Relaxed structures from a DFT study of these cases, among others:
- the reaction Ga* + F* + SiCl4(g) → GaCl* + SiFCl3(g) at a top Ga atom (originally bonded to 5 F) on GaF3(01-12) at its fivefold site
- the reaction Ga* + 3 F* + HCl(g) → Ga vacancy + GaF2Cl(g) + HF(g) at a top Ga atom (originally bonded to 5 F) on GaF3(01-12) at its fivefold site
- the reaction Ga* + 3 F* → Ga vacancy + GaF3(g) at a top Ga atom (originally bonded to 5 F) on GaF3(01-12) at its fivefold site
- the reaction GaCl* + 2 F* → Ga vacancy + GaF2Cl(g) at a top Ga atom (originally bonded to 5 F) on GaF3(01-12) at its fivefold site
- the reaction Ga* + F* + HCl(g) → GaCl* + HF(g) at a top Ga atom (originally bonded to 5 F) on GaF3(01-12) at its fivefold site
- gaseous GaF2Cl
- the etch reaction GaF3(s) + HCl(g) → GaF2Cl(g) + HF(g) of bulk GaF3 (R-3c)
- the vacancy left by removing a top Ga atom (originally bonded to 5 F) and 3 F on GaF3(01-12) at its fivefold site

They can include metastable forms and reference structures, such as a clean host or a free molecule. Learned potentials proposed many of the starting structures, and made any amorphous part.

A slab (141 F and 47 Ga atoms), relaxed in r2SCAN+rVV10 with the first 56 atoms held:
188
Lattice="14.2072 0 0 0.9766 14.1736 0 0 0 30" pbc="T T F"
F 6.819 0.623 6
F 13.922 0.623 6
F 3.511 4.167 6.001
F 10.614 4.166 6
F 7.306 7.71 6
F 14.411 7.71 6
F 3.999 11.253 6
F 11.103 11.253 6
F 2.131 0.551 7.268
F 9.235 0.551 7.268
F 4.355 1.89 7.332
F 11.459 1.89 7.331
F 5.927 4.095 7.269
F 13.031 4.095 7.268
F 1.047 5.433 7.332
F 8.151 5.433 7.331
F 2.62 7.638 7.269
F 9.723 7.638 7.268
F 4.843 8.977 7.332
F 11.947 8.977 7.331
F 6.415 11.182 7.269
F 13.519 11.181 7.269
F 1.536 12.52 7.332
F 8.639 12.52 7.331
Ga 0.254 0.226 7.605
Ga 7.357 0.226 7.605
Ga 4.05 3.77 7.606
Ga 11.153 3.77 7.605
Ga 0.742 7.313 7.606
Ga 7.846 7.313 7.605
Ga 4.538 10.857 7.606
Ga 11.642 10.857 7.605
Ga 3.792 0.278 8.02
Ga 10.896 0.278 8.02
Ga 0.484 3.821 8.02
Ga 7.588 3.821 8.02
Ga 4.28 7.365 8.02
Ga 11.384 7.365 8.02
Ga 0.973 10.908 8.02
Ga 8.076 10.908 8.02
F 7.137 2.047 8.249
F 14.241 2.047 8.249
F 2.252 3.317 8.225
F 9.355 3.317 8.225
F 3.829 5.591 8.25
F 10.933 5.591 8.249
F 6.048 6.86 8.226
F 13.151 6.86 8.225
F 7.626 9.134 8.249
F 14.729 9.134 8.25
F 2.74 10.403 8.226
F 9.844 10.403 8.225
F 4.318 12.678 8.249
F 11.421 12.678 8.249
F 6.536 13.947 8.225
F 13.639 13.947 8.225
F 4.584 3.463 9.467
F 11.649 3.48 9.495
F 1.263 6.991 9.479
F 8.351 7.019 9.501
F 5.06 10.526 9.465
F 12.153 10.515 9.453
F 1.709 14.11 9.512
F 8.863 14.079 9.457
F 3.442 0.884 9.71
F 10.516 0.898 9.687
F 7.239 4.437 9.711
F 14.287 4.453 9.68
F 11.008 7.92 9.73
F 3.906 7.979 9.705
F 7.69 11.511 9.707
F 14.788 11.496 9.704
F 8.123 2.267 10.848
F 2.467 4.429 10.818
F 13.365 7.974 10.816
F 2.946 11.503 10.838
F 10.034 11.525 10.83
F 12.387 12.857 10.79
F 5.783 0.914 10.851
F 1.015 2.216 10.89
F 4.801 5.8 10.911
F 6.252 7.976 10.938
F 1.487 9.309 10.874
F 8.593 9.34 10.908
F 5.328 12.87 10.855
F 12.889 0.906 10.964
F 9.582 4.48 10.951
F 11.902 5.776 10.983
Ga 7.578 0.488 11.2
Ga 4.265 4.009 11.222
Ga 4.75 11.113 11.21
Ga 11.838 11.1 11.196
Ga 0.49 0.448 11.34
Ga 11.369 3.996 11.29
Ga 0.939 7.544 11.25
Ga 8.078 7.566 11.277
Ga 11.127 0.449 11.417
Ga 0.717 4.007 11.387
Ga 4.048 0.467 11.484
Ga 7.827 4.028 11.485
Ga 4.488 7.581 11.464
Ga 11.64 7.573 11.515
Ga 1.197 11.087 11.46
Ga 8.298 11.127 11.476
F 9.318 0.047 11.802
F 3.733 2.303 11.826
F 10.752 2.27 11.769
F 6.016 3.61 11.826
F 13.138 3.579 11.796
F 0.437 5.814 11.834
F 7.515 5.853 11.842
F 2.7 7.155 11.846
F 11.304 9.404 11.823
F 6.496 10.694 11.832
F 13.577 10.669 11.817
F 15.091 12.897 11.826
F 8.01 12.96 11.83
F 3.24 14.164 11.8
F 9.831 7.178 11.912
F 4.22 9.399 11.85
F 7.271 1.167 12.969
F 3.852 4.646 12.996
F 0.583 8.115 13.037
F 4.375 11.735 12.979
F 11.419 11.748 12.958
F 1.217 3.621 13.138
F 7.713 8.203 13.062
F 12.593 14.055 13.126
F 4.641 0.115 13.21
F 0.268 0.959 13.164
F 8.398 3.672 13.238
F 11.154 4.481 13.158
F 12.358 7.354 13.21
F 1.724 10.677 13.18
F 8.844 10.822 13.235
F 4.92 7.263 13.293
F 12.164 2.171 13.807
F 2.586 1.079 14.327
F 13.8 11.787 14.339
F 4.871 2.464 14.385
F 6.259 4.562 14.385
F 8.493 6.021 14.363
F 6.721 11.708 14.444
F 2.008 12.912 14.358
F 9.189 13.142 14.424
F 9.684 1.078 14.519
Ga 13.632 8.219 14.481
F 12.4 9.645 14.494
F 5.357 9.544 14.568
Ga 7.816 0.75 14.656
Ga 4.456 4.216 14.676
Ga 4.912 11.362 14.685
Ga 12.036 11.463 14.653
Ga 11.571 3.616 14.774
F 1.165 5.851 14.816
Ga 8.381 7.855 14.756
Ga 11.54 0.66 14.855
Ga 0.943 4.131 14.903
Ga 0.878 0.527 14.974
F 10.093 7.993 15.003
Ga 1.39 11.228 15.027
Ga 4.277 0.704 15.083
Ga 8.051 4.313 15.05
F 13.155 4.431 15.099
Ga 4.909 7.724 15.104
Ga 8.536 11.39 15.072
F 0.711 9.418 15.178
F 6.176 0.294 15.327
F 3.273 10.85 15.344
F 13.225 0.229 15.383
F 7.741 2.419 15.431
F 0.507 2.472 15.442
F 2.785 3.825 15.397
F 9.97 4.133 15.433
F 8.043 9.588 15.41
F 10.426 11.016 15.395
F 4.792 13.037 15.445
F 4.414 5.882 15.466
F 6.679 7.432 15.53
F 11.903 13.155 15.498
F 13.223 7.211 15.813
F 11.453 2.147 16.051
F 3.707 8.27 16.203
F 1.44 0.236 16.594
F 0.904 11.656 16.639
F 4.143 1.421 16.662
F 7.651 4.817 16.67
F 8.231 12.029 16.664

A slab (141 F and 47 Ga atoms), relaxed in r2SCAN+rVV10 with the first 56 atoms held:
188
Lattice="14.2072 0 0 0.9766 14.1736 0 0 0 30" pbc="T T F"
F 6.819 0.623 6
F 13.922 0.623 6
F 3.511 4.167 6.001
F 10.614 4.166 6
F 7.306 7.71 6
F 14.411 7.71 6
F 3.999 11.253 6
F 11.103 11.253 6
F 2.131 0.551 7.268
F 9.235 0.551 7.268
F 4.355 1.89 7.332
F 11.459 1.89 7.331
F 5.927 4.095 7.269
F 13.031 4.095 7.268
F 1.047 5.433 7.332
F 8.151 5.433 7.331
F 2.62 7.638 7.269
F 9.723 7.638 7.268
F 4.843 8.977 7.332
F 11.947 8.977 7.331
F 6.415 11.182 7.269
F 13.519 11.181 7.269
F 1.536 12.52 7.332
F 8.639 12.52 7.331
Ga 0.254 0.226 7.605
Ga 7.357 0.226 7.605
Ga 4.05 3.77 7.606
Ga 11.153 3.77 7.605
Ga 0.742 7.313 7.606
Ga 7.846 7.313 7.605
Ga 4.538 10.857 7.606
Ga 11.642 10.857 7.605
Ga 3.792 0.278 8.02
Ga 10.896 0.278 8.02
Ga 0.484 3.821 8.02
Ga 7.588 3.821 8.02
Ga 4.28 7.365 8.02
Ga 11.384 7.365 8.02
Ga 0.973 10.908 8.02
Ga 8.076 10.908 8.02
F 7.137 2.047 8.249
F 14.241 2.047 8.249
F 2.252 3.317 8.225
F 9.355 3.317 8.225
F 3.829 5.591 8.25
F 10.933 5.591 8.249
F 6.048 6.86 8.226
F 13.151 6.86 8.225
F 7.626 9.134 8.249
F 14.729 9.134 8.25
F 2.74 10.403 8.226
F 9.844 10.403 8.225
F 4.318 12.678 8.249
F 11.421 12.678 8.249
F 6.536 13.947 8.225
F 13.639 13.947 8.225
F 4.58 3.44 9.467
F 11.643 3.476 9.489
F 1.238 7.019 9.505
F 8.381 6.993 9.474
F 5.067 10.524 9.46
F 12.15 10.535 9.472
F 1.747 14.064 9.46
F 8.847 14.083 9.468
F 3.434 0.879 9.714
F 10.512 0.887 9.701
F 7.225 4.419 9.718
F 14.321 4.45 9.697
F 3.945 7.961 9.716
F 11.025 7.95 9.717
F 7.7 11.505 9.711
F 14.764 11.549 9.678
F 1.014 2.212 10.836
F 2.472 4.394 10.845
F 1.506 9.334 10.796
F 2.954 11.508 10.805
F 5.764 0.891 10.862
F 12.872 0.868 10.859
F 8.108 2.252 10.885
F 9.569 4.454 10.933
F 4.832 5.758 10.881
F 11.93 5.783 10.915
F 6.284 7.972 10.877
F 13.394 7.97 10.949
F 8.612 9.329 10.888
F 10.038 11.517 10.86
F 5.312 12.864 10.878
F 12.39 12.872 10.852
Ga 0.467 0.45 11.218
Ga 7.564 0.471 11.223
Ga 4.268 3.992 11.222
Ga 8.09 7.552 11.23
Ga 4.749 11.09 11.205
Ga 11.846 11.104 11.233
Ga 11.371 4.007 11.281
Ga 0.998 7.579 11.314
Ga 0.719 3.998 11.433
Ga 1.189 11.099 11.394
Ga 4.029 0.458 11.491
Ga 11.116 0.469 11.459
Ga 7.818 4.02 11.493
Ga 4.553 7.538 11.482
Ga 11.639 7.56 11.477
Ga 8.302 11.109 11.484
F 2.226 0.017 11.79
F 9.304 0.046 11.813
F 10.809 2.289 11.83
F 13.137 3.528 11.759
F 7.53 5.852 11.844
F 2.761 7.11 11.807
F 4.227 9.368 11.847
F 11.308 9.38 11.815
F 6.496 10.671 11.818
F 13.605 10.683 11.815
F 0.936 12.899 11.839
F 8.001 12.936 11.843
F 3.749 2.291 11.863
F 6.006 3.609 11.862
F 0.516 5.825 11.873
F 9.834 7.153 11.874
F 0.118 0.987 13.019
F 7.177 1.125 12.99
F 3.823 4.645 13.006
F 7.731 8.195 13.01
F 4.371 11.713 12.97
F 11.469 11.745 12.98
F 11.115 4.598 13.072
F 0.796 8.299 13.075
F 1.821 10.68 13.092
F 11.648 0.118 13.198
F 1.244 3.449 13.155
F 5.105 7.134 13.233
F 12.194 7.222 13.249
F 8.824 10.777 13.249
F 4.596 0.136 13.251
F 8.322 3.668 13.263
F 13.562 4.833 13.995
F 2.464 0.852 14.309
F 12.084 2.439 14.323
F 3.028 8.063 14.315
F 12.249 9.508 14.331
F 9.541 1.055 14.396
F 8.603 5.982 14.409
Ga 1.764 9.409 14.419
F 5.415 9.453 14.38
F 6.695 11.604 14.475
F 9.031 13.103 14.516
F 6.178 4.465 14.579
Ga 0.674 0.34 14.664
Ga 7.739 0.73 14.686
F 4.428 2.531 14.749
Ga 4.33 4.316 14.717
Ga 8.195 7.753 14.717
Ga 4.866 11.206 14.659
Ga 12.068 11.374 14.696
F 13.81 11.525 14.683
Ga 11.797 4.217 14.804
F 10.026 8.061 14.77
F 2.095 12.848 14.813
Ga 0.569 3.781 14.918
Ga 11.364 0.71 15.03
Ga 11.861 7.812 15.011
Ga 4.147 0.541 15.119
Ga 8.135 4.214 15.102
Ga 4.763 7.764 15.067
Ga 8.51 11.307 15.101
F 3.223 10.503 15.183
F 13.163 0.181 15.342
F 10.034 3.859 15.343
F 2.277 4.296 15.339
F 6.042 0.372 15.376
F 11.604 5.958 15.404
F 6.581 7.26 15.42
F 8.048 9.44 15.437
F 10.391 10.916 15.374
F 11.772 13.092 15.394
F 0.674 2.047 15.498
F 7.656 2.385 15.492
F 4.221 5.934 15.509
F 4.746 12.833 15.473
F 0.678 9.099 15.71
F 13.278 3.915 16.097
F 11.039 1.428 16.585
F 12.351 8.146 16.628
F 3.677 0.985 16.736
F 7.831 4.853 16.69
F 4.429 8.402 16.65
F 8.163 11.826 16.725

A slab (141 F and 47 Ga atoms), relaxed in r2SCAN+rVV10 with the first 56 atoms held:
188
Lattice="14.2072 0 0 0.9766 14.1736 0 0 0 30" pbc="T T F"
F 6.819 0.623 6
F 13.922 0.623 6
F 3.511 4.167 6.001
F 10.614 4.166 6
F 7.306 7.71 6
F 14.411 7.71 6
F 3.999 11.253 6
F 11.103 11.253 6
F 2.131 0.551 7.268
F 9.235 0.551 7.268
F 4.355 1.89 7.332
F 11.459 1.89 7.331
F 5.927 4.095 7.269
F 13.031 4.095 7.268
F 1.047 5.433 7.332
F 8.151 5.433 7.331
F 2.62 7.638 7.269
F 9.723 7.638 7.268
F 4.843 8.977 7.332
F 11.947 8.977 7.331
F 6.415 11.182 7.269
F 13.519 11.181 7.269
F 1.536 12.52 7.332
F 8.639 12.52 7.331
Ga 0.254 0.226 7.605
Ga 7.357 0.226 7.605
Ga 4.05 3.77 7.606
Ga 11.153 3.77 7.605
Ga 0.742 7.313 7.606
Ga 7.846 7.313 7.605
Ga 4.538 10.857 7.606
Ga 11.642 10.857 7.605
Ga 3.792 0.278 8.02
Ga 10.896 0.278 8.02
Ga 0.484 3.821 8.02
Ga 7.588 3.821 8.02
Ga 4.28 7.365 8.02
Ga 11.384 7.365 8.02
Ga 0.973 10.908 8.02
Ga 8.076 10.908 8.02
F 7.137 2.047 8.249
F 14.241 2.047 8.249
F 2.252 3.317 8.225
F 9.355 3.317 8.225
F 3.829 5.591 8.25
F 10.933 5.591 8.249
F 6.048 6.86 8.226
F 13.151 6.86 8.225
F 7.626 9.134 8.249
F 14.729 9.134 8.25
F 2.74 10.403 8.226
F 9.844 10.403 8.225
F 4.318 12.678 8.249
F 11.421 12.678 8.249
F 6.536 13.947 8.225
F 13.639 13.947 8.225
F 4.589 3.448 9.465
F 11.683 3.43 9.462
F 1.229 7.017 9.518
F 8.318 7.011 9.493
F 5.065 10.535 9.469
F 12.158 10.536 9.457
F 1.73 14.123 9.496
F 8.86 14.078 9.463
F 3.439 0.89 9.71
F 10.533 0.884 9.713
F 7.228 4.422 9.712
F 14.306 4.395 9.711
F 3.914 7.988 9.699
F 10.936 7.993 9.668
F 7.714 11.5 9.716
F 14.816 11.477 9.713
F 11.926 5.767 10.831
F 13.317 7.953 10.755
F 1.546 9.332 10.834
F 5.779 0.902 10.852
F 12.876 0.917 10.941
F 1.014 2.232 10.944
F 8.139 2.246 10.867
F 2.483 4.404 10.866
F 9.589 4.429 10.865
F 4.834 5.786 10.893
F 6.238 7.967 10.924
F 2.959 11.533 10.903
F 10.061 11.518 10.882
F 5.325 12.873 10.871
F 12.373 12.868 10.898
F 8.598 9.317 10.963
Ga 7.574 0.475 11.21
Ga 4.288 4.006 11.213
Ga 11.393 4.002 11.208
Ga 4.755 11.102 11.214
Ga 11.873 11.085 11.213
Ga 0.468 0.443 11.303
Ga 8.044 7.543 11.279
Ga 0.918 7.589 11.334
Ga 11.616 7.558 11.374
Ga 4.04 0.469 11.477
Ga 11.125 0.479 11.478
Ga 0.727 4.012 11.464
Ga 7.848 4.011 11.472
Ga 4.473 7.569 11.457
Ga 1.214 11.046 11.507
Ga 8.313 11.117 11.483
F 9.816 7.061 11.741
F 15.04 12.894 11.738
F 2.248 0.033 11.808
F 9.311 0.061 11.825
F 10.827 2.316 11.847
F 6.041 3.582 11.829
F 2.729 7.103 11.833
F 11.333 9.37 11.788
F 6.508 10.687 11.832
F 13.595 10.653 11.82
F 8.009 12.95 11.836
F 3.761 2.3 11.856
F 13.124 3.589 11.867
F 0.422 5.786 11.856
F 7.519 5.817 11.857
F 4.236 9.394 11.863
F 7.208 1.143 12.979
F 3.944 4.645 12.998
F 11.069 4.708 12.996
F 14.743 8.136 12.972
F 11.505 11.586 13.048
F 4.432 11.733 12.996
F 0.216 1.05 13.113
F 7.614 8.088 13.083
F 4.606 0.128 13.236
F 11.607 0.082 13.225
F 8.472 3.698 13.228
F 12.133 7.248 13.168
F 8.868 10.845 13.241
F 1.333 3.701 13.255
F 4.934 7.258 13.296
F 1.698 10.631 13.261
F 9.984 8.495 13.797
F 2.036 12.944 13.865
F 9.585 1.096 14.408
F 4.999 2.417 14.431
F 11.889 2.434 14.411
F 6.38 4.613 14.351
F 8.777 6.07 14.397
F 6.805 11.731 14.406
F 13.833 11.686 14.435
F 2.521 0.914 14.499
F 9.194 13.14 14.475
Ga 4.6 4.197 14.642
F 13.464 4.369 14.614
F 5.441 9.536 14.586
Ga 7.798 0.771 14.666
Ga 11.655 4.243 14.651
Ga 5.029 11.35 14.672
Ga 12.097 11.304 14.748
Ga 0.757 0.387 14.829
Ga 11.376 7.794 14.786
Ga 8.425 7.874 14.768
Ga 8.164 4.306 15.038
F 12.364 9.343 15.007
Ga 1.583 11.536 15.026
Ga 4.329 0.677 15.096
Ga 11.351 0.671 15.062
Ga 1.085 3.895 15.093
Ga 4.971 7.697 15.097
Ga 8.588 11.403 15.072
F 13.154 0.229 15.267
F 2.965 3.658 15.323
F 6.198 0.281 15.402
F 7.698 2.46 15.426
F 11.736 6.056 15.355
F 8.096 9.57 15.405
F 10.431 10.867 15.407
F 3.382 10.958 15.355
F 10.041 3.987 15.453
F 4.47 5.845 15.458
F 6.744 7.377 15.522
F 4.9 13.01 15.482
F 11.862 12.993 15.467
F 0.619 2.187 15.588
F 9.955 7.753 16.028
F 1.075 5.226 16.191
F 3.817 8.269 16.231
F 0.922 10.494 16.244
F 1.902 13.218 16.152
F 7.758 4.904 16.622
F 4.03 1.328 16.684
F 10.993 1.267 16.664
F 8.238 11.94 16.692
